Relaxed structures from a DFT study of one Cu atom on free-standing monolayer GaS with one S vacancy in the upper face

They can include metastable forms and reference structures, such as a clean host or a free molecule. Learned potentials proposed many of the starting structures, and made any amorphous part.

A slab (CuGa32S31, net moment 1 μB), relaxed in r2SCAN+rVV10:
64
Lattice="14.3082 0 0 -7.1541 12.3913 0 0 0 19" pbc="T T F"
S -5.318 9.243 7.035
S -7.104 12.344 6.957
S 3.606 0.005 7.087
S 5.375 3.096 7.147
S 3.558 6.174 7.123
S 7.164 6.169 7.126
S 5.321 9.246 7.052
S -1.788 9.287 7.123
S 1.766 9.282 7.108
S 3.577 12.36 7.082
S 7.17 0.007 7.158
S 1.752 3.114 7.176
S 8.982 3.093 7.183
S 12.543 3.05 7.232
S 10.749 6.146 7.207
S -0.017 6.185 7.162
Ga 7.163 10.275 8.028
Ga 1.776 0.99 8.123
Ga 12.579 0.906 8.158
Ga 5.368 1.028 8.212
Ga 8.988 1.011 8.218
Ga 3.572 4.119 8.198
Ga 7.173 4.117 8.227
Ga -1.787 7.241 8.238
Ga 1.781 7.232 8.2
Ga 5.362 7.205 8.172
Ga 8.942 7.226 8.198
Ga -3.586 10.328 8.159
Ga -0.005 10.319 8.203
Ga 3.566 10.307 8.175
Ga -0.018 4.147 8.295
Ga 10.764 4.088 8.308
Ga 12.923 0.309 10.494
Ga 6.977 10.363 10.485
Ga 1.696 1.026 10.572
Ga 3.603 4.149 10.631
Ga 5.361 7.194 10.61
Ga 1.791 7.285 10.636
Ga 8.898 7.299 10.634
Ga -0.027 10.348 10.641
Ga 3.549 10.309 10.625
Ga -3.649 10.379 10.598
Ga 5.35 1.046 10.651
Ga 9.05 1.017 10.654
Ga 7.188 4.116 10.666
Ga -0.059 4.313 10.735
Ga -1.817 7.3 10.675
Ga 10.78 4.114 10.751
S 8.805 9.431 11.632
S 3.484 0.043 11.689
S 7.179 0.023 11.695
Cu -0.189 1.841 11.734
S 5.366 3.106 11.729
S 3.563 6.202 11.708
S 7.152 6.198 11.709
S 10.686 6.27 11.717
S 5.334 9.242 11.679
S 1.767 9.331 11.724
S -1.862 9.377 11.712
S 3.727 12.359 11.676
S 8.962 3.069 11.76
S 1.778 3.165 11.76
S 0.012 6.361 11.776
S -1.748 3.395 12.043

A slab (CuGa32S31, net moment 1 μB), relaxed in r2SCAN+rVV10:
64
Lattice="14.3082 0 0 -7.1541 12.3913 0 0 0 19" pbc="T T F"
S -7.094 12.368 6.958
S -3.516 12.372 7.037
S -1.768 3.11 7.082
S 5.388 3.099 7.127
S 1.801 3.156 7.053
S -0.007 6.217 7.108
S 3.58 6.219 7.124
S 7.155 6.185 7.148
S -1.789 9.293 7.124
S 8.947 9.263 7.087
S 7.199 0.005 7.207
S 10.778 0 7.233
S 8.96 3.063 7.183
S 10.727 6.174 7.158
S 1.783 9.31 7.163
S 5.328 9.314 7.177
Ga 1.83 1.047 8.029
Ga 7.18 10.355 8.124
Ga 5.361 1.031 8.199
Ga 12.653 1.041 8.159
Ga 0.005 4.146 8.176
Ga 3.59 4.141 8.173
Ga 7.169 4.117 8.227
Ga 10.766 4.098 8.218
Ga -1.791 7.232 8.204
Ga 1.775 7.229 8.2
Ga 5.367 7.235 8.199
Ga 8.942 7.226 8.212
Ga -3.589 10.329 8.16
Ga -0.017 10.315 8.239
Ga 8.989 1.022 8.308
Ga 3.548 10.33 8.296
Ga 13.343 1.041 10.494
Ga 1.664 1.164 10.486
Ga 5.277 1.033 10.635
Ga 3.599 4.149 10.611
Ga -0.005 4.157 10.625
Ga -1.827 7.236 10.642
Ga 1.734 7.193 10.637
Ga 5.357 7.193 10.631
Ga -3.664 10.357 10.599
Ga 7.108 10.407 10.572
Ga 10.792 4.04 10.655
Ga 7.179 4.106 10.667
Ga 8.918 7.231 10.651
Ga -0.083 10.31 10.675
Ga 3.383 10.282 10.736
Ga 8.974 0.995 10.752
S 3.385 0.046 11.632
S -1.692 2.978 11.678
S 1.813 3.147 11.681
S 5.357 3.096 11.71
S -0.05 6.19 11.724
S 3.559 6.203 11.71
S 7.141 6.188 11.73
S 10.718 6.158 11.696
S -1.903 9.31 11.713
S 8.853 9.349 11.691
Cu 5.456 11.628 11.734
S -0.094 12.389 11.718
S 8.971 3.092 11.761
S 1.645 9.195 11.777
S 5.297 9.266 11.76
S 3.332 12.204 12.042

A slab (CuGa32S31, net moment 1 μB), relaxed in r2SCAN+rVV10:
64
Lattice="14.3082 0 0 -7.1541 12.3913 0 0 0 19" pbc="T T F"
Cu -0.031 2.062 6.703
S 3.595 0.009 7.628
S 5.377 3.09 7.649
S 3.558 6.198 7.642
S 7.157 6.179 7.643
S -5.338 9.261 7.574
S 5.317 9.263 7.576
S -7.102 12.362 7.552
S 7.178 0.012 7.698
S 1.754 3.111 7.699
S 8.96 3.079 7.664
S -3.57 6.183 7.667
S -0.012 6.196 7.669
S -1.792 9.299 7.651
S 1.774 9.299 7.656
S 3.623 12.39 7.702
S -1.749 3.067 7.797
Ga 5.363 1.025 8.748
Ga 7.169 4.12 8.73
Ga 3.631 4.158 8.73
Ga -1.794 7.247 8.747
Ga 1.775 7.244 8.739
Ga 5.363 7.228 8.698
Ga 8.94 7.235 8.713
Ga 7.143 10.213 8.666
Ga -3.593 10.329 8.704
Ga -0.009 10.325 8.747
Ga 3.576 10.303 8.746
Ga 1.821 0.982 8.792
Ga 8.983 1.022 8.78
Ga 10.681 4.151 8.781
Ga 12.587 0.911 8.868
Ga 0.015 4.212 8.871
Ga 5.364 7.233 11.138
Ga -3.669 10.381 11.144
Ga 6.97 10.529 11.127
Ga 5.296 1.035 11.188
Ga 9.047 1.012 11.22
Ga 1.471 1.076 11.236
Ga 3.562 4.128 11.176
Ga 7.181 4.113 11.17
Ga 10.794 4.077 11.226
Ga -1.817 7.271 11.188
Ga 1.762 7.256 11.183
Ga 8.904 7.283 11.155
Ga -0.037 10.343 11.183
Ga 3.571 10.331 11.193
Ga 13.096 0.711 11.259
Ga -0.01 4.177 11.301
S 3.411 0.048 12.204
S 7.148 0.021 12.229
S -1.728 2.995 12.236
S 5.364 3.109 12.233
S 3.567 6.207 12.212
S 7.147 6.193 12.214
S 10.706 6.213 12.221
S -1.868 9.35 12.229
S 5.341 9.262 12.236
S 8.809 9.4 12.161
S 3.744 12.382 12.223
S 1.801 3.147 12.296
S 8.968 3.089 12.266
S -0.029 6.271 12.297
S 1.757 9.317 12.252

A slab (CuGa32S31, net moment 1 μB), relaxed in r2SCAN+rVV10:
64
Lattice="14.3082 0 0 -7.1541 12.3913 0 0 0 19" pbc="T T F"
Cu 7.147 10.281 6.653
S 1.791 3.147 7.591
S -7.105 12.349 7.59
S -3.527 12.386 7.588
S 7.182 0.005 7.683
S 5.384 3.1 7.661
S 8.968 3.082 7.688
S 12.542 3.053 7.721
S -0.012 6.201 7.667
S 3.581 6.211 7.669
S 7.161 6.178 7.675
S 10.728 6.167 7.712
S -1.798 9.293 7.657
S 1.783 9.299 7.666
S 5.377 9.299 7.723
S 8.927 9.278 7.697
S 3.607 12.384 7.712
Ga 5.377 1.032 8.731
Ga 1.854 1.07 8.655
Ga 3.576 4.128 8.715
Ga 1.775 7.233 8.744
Ga -0.01 10.325 8.743
Ga -3.559 10.364 8.726
Ga 8.965 1.028 8.784
Ga 12.587 0.972 8.802
Ga 0.02 4.135 8.755
Ga 7.175 4.104 8.755
Ga 10.757 4.092 8.79
Ga -1.79 7.234 8.755
Ga 5.379 7.193 8.76
Ga 8.935 7.191 8.776
Ga 3.539 10.336 8.791
Ga 7.166 10.351 9.071
Ga 1.538 1.106 11.109
Ga 13.033 0.748 11.23
Ga 5.307 1.035 11.172
Ga 9.013 1.009 11.223
Ga -0.002 4.142 11.199
Ga 3.571 4.125 11.154
Ga 7.183 4.11 11.196
Ga 10.788 4.055 11.228
Ga 1.756 7.237 11.184
Ga 5.36 7.233 11.202
Ga -1.82 7.253 11.191
Ga 8.899 7.286 11.223
Ga -0.048 10.335 11.182
Ga 3.548 10.318 11.242
Ga -3.673 10.378 11.173
Ga 6.943 10.653 11.501
S 7.131 0.008 12.236
S 3.416 0.065 12.173
S -1.7 2.967 12.226
S 5.362 3.1 12.235
S 3.556 6.19 12.229
S 10.712 6.193 12.243
S -1.871 9.336 12.234
S 3.701 12.387 12.226
S 1.797 3.128 12.251
S 8.964 3.078 12.289
S -0.034 6.218 12.261
S 7.144 6.185 12.265
S 5.277 9.238 12.347
S 1.726 9.296 12.265
S 8.84 9.4 12.267

A slab (CuGa32S31, net moment 1 μB), relaxed in r2SCAN+rVV10:
64
Lattice="14.3082 0 0 -7.1541 12.3913 0 0 0 19" pbc="T T F"
Cu 5.38 11.337 6.703
S -0.003 0.062 7.551
S 1.801 3.139 7.574
S 5.376 3.111 7.643
S 8.941 3.114 7.649
S 12.501 3.111 7.626
S -3.529 12.367 7.576
S 0.006 12.376 7.642
S -0.005 6.192 7.651
S 3.582 6.211 7.666
S 7.16 6.222 7.663
S 10.707 6.213 7.697
S -5.39 9.337 7.702
S -1.789 9.28 7.656
S 1.792 9.284 7.669
S 3.58 12.357 7.699
S 5.37 9.346 7.797
Ga 5.365 1.033 8.699
Ga 1.889 1.081 8.666
Ga 8.89 1.068 8.729
Ga 0.003 4.117 8.703
Ga 3.57 4.127 8.713
Ga 10.737 4.135 8.747
Ga 7.153 4.151 8.73
Ga -1.786 7.223 8.746
Ga 1.773 7.216 8.747
Ga -3.559 10.339 8.747
Ga -0.009 10.308 8.739
Ga 12.545 1.088 8.791
Ga 5.37 7.177 8.78
Ga 8.929 7.27 8.779
Ga 3.497 10.301 8.87
Ga 7.223 10.448 8.868
Ga 1.704 0.771 11.128
Ga 5.361 1.031 11.138
Ga -0.005 4.026 11.143
Ga 12.638 0.738 11.236
Ga 8.949 1.024 11.175
Ga 3.547 4.072 11.155
Ga 10.761 4.072 11.187
Ga 7.153 4.165 11.17
Ga -1.787 7.191 11.183
Ga 1.764 7.185 11.188
Ga 5.378 7.312 11.226
Ga 8.906 7.331 11.219
Ga -3.58 10.32 11.193
Ga -0.013 10.291 11.183
Ga 3.54 10.296 11.3
Ga 7.147 10.989 11.259
S 1.759 2.929 12.159
S 12.558 2.933 12.203
S 5.369 3.095 12.214
S 8.932 3.093 12.232
S -0.011 6.101 12.229
S 3.573 6.168 12.221
S 10.714 6.183 12.229
S -5.443 9.444 12.223
S 5.423 9.4 12.235
S -3.538 12.387 12.237
S -0.007 12.379 12.212
S 7.147 6.224 12.266
S 1.737 9.233 12.297
S -1.794 9.256 12.252
S 3.525 12.38 12.295

A slab (CuGa32S31, net moment 1 μB), relaxed in r2SCAN+rVV10:
64
Lattice="14.3082 0 0 -7.1541 12.3913 0 0 0 19" pbc="T T F"
S 5.291 9.243 7.115
S -5.314 9.267 7.148
S 3.512 12.362 7.139
S 7.128 0.003 7.248
S -1.781 3.129 7.184
S 1.77 3.09 7.241
S 8.942 3.094 7.243
S -3.569 6.191 7.22
S 3.558 6.167 7.239
S 7.15 6.193 7.237
S 1.772 9.286 7.237
S -3.582 12.378 7.225
S 5.349 3.089 7.258
S -0.002 6.185 7.256
S -1.794 9.296 7.251
S 7.089 12.334 7.335
Ga 1.812 1.034 8.289
Ga 5.347 1.024 8.33
Ga 8.941 1.016 8.299
Ga 12.351 1.094 8.286
Ga -0.015 4.116 8.33
Ga 3.56 4.119 8.33
Ga 7.151 4.128 8.309
Ga 10.742 4.133 8.298
Ga -1.794 7.226 8.313
Ga 1.785 7.225 8.314
Ga 5.344 7.232 8.285
Ga 8.955 7.233 8.285
Ga 7.131 10.095 8.263
Ga -3.598 10.319 8.313
Ga -0.005 10.326 8.315
Ga 3.581 10.326 8.268
Cu 0.039 0.024 9.786
Ga 8.986 1.03 10.742
Ga 7.153 4.131 10.742
Ga 10.738 4.145 10.739
Ga 1.804 7.247 10.747
Ga 8.953 7.236 10.726
Ga 5.377 7.265 10.727
Ga 0.015 10.339 10.747
Ga 7.223 10.259 10.719
Ga 3.635 10.361 10.719
Ga 5.35 1.032 10.773
Ga 1.79 1.069 10.824
Ga 12.535 1.136 10.758
Ga -0.006 4.136 10.775
Ga 3.572 4.136 10.771
Ga -1.788 7.239 10.75
Ga -3.597 10.334 10.76
S 7.167 0.012 11.817
S 10.796 0.019 11.827
S 5.365 3.102 11.833
S 8.951 3.101 11.804
S -3.574 6.206 11.82
S 0.011 6.219 11.821
S 3.59 6.212 11.819
S 7.157 6.206 11.791
S -1.782 9.311 11.814
S 1.83 9.325 11.794
S 5.403 9.326 11.819
S -1.8 3.146 11.872
S 1.776 3.108 11.885
S -5.347 9.268 11.854
S -3.61 12.39 11.875

A slab (CuGa32S31, net moment 1 μB), relaxed in r2SCAN+rVV10:
64
Lattice="14.3082 0 0 -7.1541 12.3913 0 0 0 19" pbc="T T F"
S 3.51 12.376 7.035
S 7.089 12.371 6.957
S 1.763 3.113 7.084
S 8.915 3.103 7.128
S -1.806 3.161 7.054
S -3.585 6.223 7.124
S 0.003 6.221 7.109
S 7.149 6.189 7.148
S 1.784 9.296 7.124
S 5.356 9.266 7.086
S 3.525 0.004 7.235
S 7.104 0.009 7.207
S 5.343 3.066 7.185
S 3.576 6.177 7.16
S -5.331 9.317 7.176
S -1.788 9.314 7.164
Ga 12.472 1.05 8.028
Ga 7.124 10.358 8.123
Ga 1.649 1.044 8.16
Ga 8.942 1.034 8.199
Ga 3.537 4.101 8.221
Ga 7.134 4.121 8.229
Ga 10.714 4.145 8.174
Ga -0.01 4.15 8.178
Ga -1.781 7.233 8.201
Ga 1.786 7.236 8.205
Ga 5.361 7.229 8.212
Ga 8.936 7.239 8.2
Ga 0.012 10.319 8.239
Ga 3.584 10.334 8.159
Ga 5.314 1.025 8.309
Ga -3.552 10.333 8.296
Ga 0.957 1.042 10.496
Ga 12.641 1.168 10.485
Ga 9.027 1.036 10.635
Ga 0.001 4.163 10.627
Ga 10.705 4.153 10.612
Ga -1.74 7.198 10.638
Ga 1.823 7.24 10.643
Ga 8.946 7.198 10.632
Ga 3.659 10.363 10.599
Ga 7.195 10.412 10.571
Ga 3.511 4.044 10.657
Ga 7.125 4.11 10.668
Ga 5.386 7.236 10.651
Ga -3.388 10.285 10.737
Ga 0.079 10.315 10.676
Ga 5.329 0.999 10.753
S 10.92 0.051 11.633
S 7.244 0.002 11.718
S 1.687 2.982 11.678
S 8.947 3.099 11.71
S -1.816 3.152 11.68
S -3.564 6.206 11.71
S 0.045 6.196 11.726
S 3.586 6.162 11.697
S 7.162 6.193 11.73
S 1.9 9.315 11.712
S 5.451 9.353 11.689
Cu -5.462 11.631 11.734
S 5.333 3.095 11.762
S -1.649 9.2 11.778
S -5.301 9.269 11.762
S -3.338 12.208 12.044

A slab (CuGa32S31, net moment 1 μB), relaxed in r2SCAN+rVV10:
64
Lattice="14.3082 0 0 -7.1541 12.3913 0 0 0 19" pbc="T T F"
S -1.81 3.146 7.101
S 1.806 3.146 7.101
S -3.539 12.333 7.141
S 3.535 12.333 7.14
S 5.369 3.079 7.203
S 8.936 3.079 7.202
S -0.002 6.192 7.206
S 3.599 6.208 7.212
S 7.153 6.196 7.248
S 10.706 6.208 7.212
S -1.803 9.269 7.223
S 1.799 9.269 7.221
S -0.002 12.357 7.178
S -0.002 0.04 7.277
S 5.4 9.303 7.297
S 8.904 9.303 7.297
Ga 1.894 1.096 8.157
Ga 12.41 1.095 8.157
Ga -0.002 4.106 8.22
Ga 5.372 0.999 8.253
Ga 8.933 0.999 8.252
Ga 3.58 4.133 8.255
Ga 7.153 4.117 8.285
Ga 10.724 4.133 8.255
Ga -1.799 7.207 8.291
Ga 1.795 7.207 8.29
Ga 5.37 7.217 8.347
Ga 8.935 7.218 8.347
Ga -3.581 10.308 8.321
Ga -0.002 10.3 8.277
Ga 3.577 10.308 8.32
Ga 7.152 10.354 8.428
Ga 7.152 12.019 10.51
Ga 2.008 1.05 10.608
Ga 12.297 1.05 10.607
Ga 5.388 0.987 10.695
Ga 8.917 0.987 10.694
Ga -0.002 4.05 10.664
Ga 3.57 4.094 10.698
Ga 7.152 4.109 10.72
Ga 10.734 4.094 10.698
Ga -1.79 7.179 10.728
Ga 1.786 7.179 10.727
Ga -0.002 10.277 10.713
Ga 5.347 7.202 10.789
Ga 8.958 7.202 10.789
Cu 7.153 9.756 10.793
Ga -3.599 10.255 10.762
Ga 3.595 10.255 10.762
S 1.779 3.019 11.762
S 12.526 3.02 11.762
S 5.359 3.054 11.764
S 8.946 3.054 11.764
S -0.001 6.104 11.761
S 3.551 6.122 11.812
S 7.153 6.146 11.827
S 10.754 6.122 11.813
S -1.767 9.242 11.797
S 1.763 9.242 11.798
S -0.001 12.347 11.788
S -3.535 12.354 11.81
S 3.532 12.354 11.809
S -5.299 9.221 11.899
S 5.296 9.221 11.898

A slab (CuGa32S31, net moment 1 μB), relaxed in r2SCAN+rVV10:
64
Lattice="14.3082 0 0 -7.1541 12.3913 0 0 0 19" pbc="T T F"
S 7.153 0.009 7.241
S -1.774 3.115 7.187
S 1.771 3.117 7.184
S 5.357 3.083 7.219
S 8.948 3.083 7.219
S -3.569 6.187 7.204
S -0.002 6.218 7.216
S 3.566 6.187 7.203
S 7.152 6.172 7.205
S -1.794 9.307 7.217
S 1.79 9.307 7.218
S 5.352 9.267 7.179
S 8.953 9.266 7.179
S 7.153 12.341 7.203
S -3.587 12.388 7.216
S 3.584 12.389 7.218
Ga 1.762 1.043 8.242
Ga 12.544 1.042 8.244
Ga 5.348 1.025 8.306
Ga 8.957 1.025 8.306
Ga 3.564 4.124 8.276
Ga 7.152 4.111 8.286
Ga 10.741 4.123 8.277
Ga -0.001 4.151 8.285
Ga -1.797 7.241 8.286
Ga 1.793 7.241 8.286
Ga 5.361 7.213 8.269
Ga 8.943 7.213 8.269
Ga -3.6 10.318 8.285
Ga -0.002 10.329 8.296
Ga 3.596 10.318 8.285
Ga 7.152 10.255 8.285
Ga 5.316 1.025 10.747
Ga 8.988 1.025 10.747
Ga 1.649 1.154 10.674
Ga 12.658 1.151 10.677
Ga 3.571 4.139 10.715
Ga 7.152 4.098 10.723
Ga 10.734 4.138 10.716
Ga -0.002 4.198 10.733
Ga 5.358 7.189 10.706
Ga 8.946 7.189 10.707
Ga -1.804 7.263 10.724
Ga 1.8 7.262 10.724
Ga 7.151 10.216 10.736
Ga -3.628 10.332 10.723
Ga -0.002 10.339 10.73
Ga 3.624 10.332 10.724
S 3.438 0.024 11.77
S 7.152 0.011 11.802
S 10.866 0.024 11.771
S 5.347 3.092 11.802
S 8.957 3.092 11.803
S -1.781 3.165 11.821
S 1.778 3.166 11.821
S -3.57 6.19 11.798
S 3.566 6.19 11.798
S 7.152 6.164 11.782
S -0.002 6.258 11.799
S 5.344 9.215 11.815
S 8.96 9.216 11.814
S -1.811 9.331 11.794
S 1.806 9.331 11.794
Cu 7.156 12.292 11.82

A slab (CuGa32S31, net moment 1 μB), relaxed in r2SCAN+rVV10:
64
Lattice="14.3082 0 0 -7.1541 12.3913 0 0 0 19" pbc="T T F"
S -0.053 0.151 7.062
S 10.644 0.023 7.197
S -1.816 3.207 7.152
S 5.302 9.349 7.226
S 7.1 0.017 7.284
S 1.803 3.138 7.27
S 5.352 3.13 7.293
S 8.91 3.152 7.285
S -3.575 6.235 7.293
S 0.01 6.228 7.287
S 3.611 6.248 7.342
S 7.157 6.252 7.321
S -1.794 9.297 7.3
S 1.762 9.312 7.264
S -3.589 12.388 7.278
S -5.387 9.329 7.547
Ga 12.434 1.138 8.189
Ga 1.742 1.043 8.3
Ga 8.895 1.069 8.323
Ga -0.018 4.144 8.314
Ga 10.735 4.155 8.335
Ga 3.52 10.378 8.346
Ga 6.897 10.61 8.261
Ga 5.328 1.065 8.366
Ga 3.574 4.163 8.38
Ga 7.125 4.174 8.377
Ga -1.779 7.237 8.385
Ga 1.788 7.265 8.372
Ga 5.393 7.322 8.402
Ga -0.004 10.34 8.363
Ga 8.959 7.16 8.462
Ga -3.479 10.392 8.451
Cu 8.45 9.823 9.82
Ga 12.443 0.928 10.635
Ga 1.68 0.8 10.767
Ga 5.322 1.052 10.808
Ga 8.876 1.068 10.757
Ga 0.007 4.052 10.75
Ga 3.568 4.122 10.816
Ga 10.777 4.065 10.78
Ga 7.126 4.185 10.818
Ga -1.737 7.183 10.829
Ga 1.815 7.234 10.805
Ga 5.454 7.415 10.844
Ga 0.041 10.319 10.805
Ga 3.572 10.363 10.797
Ga 6.827 11.318 10.779
Ga 9.031 7.149 10.905
Ga -3.431 10.313 10.912
S 10.651 0.054 11.824
S 12.562 2.946 11.803
S 1.757 2.955 11.792
S 8.928 3.123 11.841
S 3.635 6.246 11.841
S 5.461 9.551 11.842
S 3.559 0 11.914
S 7.12 0.008 11.855
S 5.358 3.112 11.893
S -3.477 6.091 11.925
S 0.054 6.117 11.853
S 7.157 6.239 11.927
S -5.246 9.243 11.877
S -1.674 9.24 11.938
S 1.82 9.296 11.885
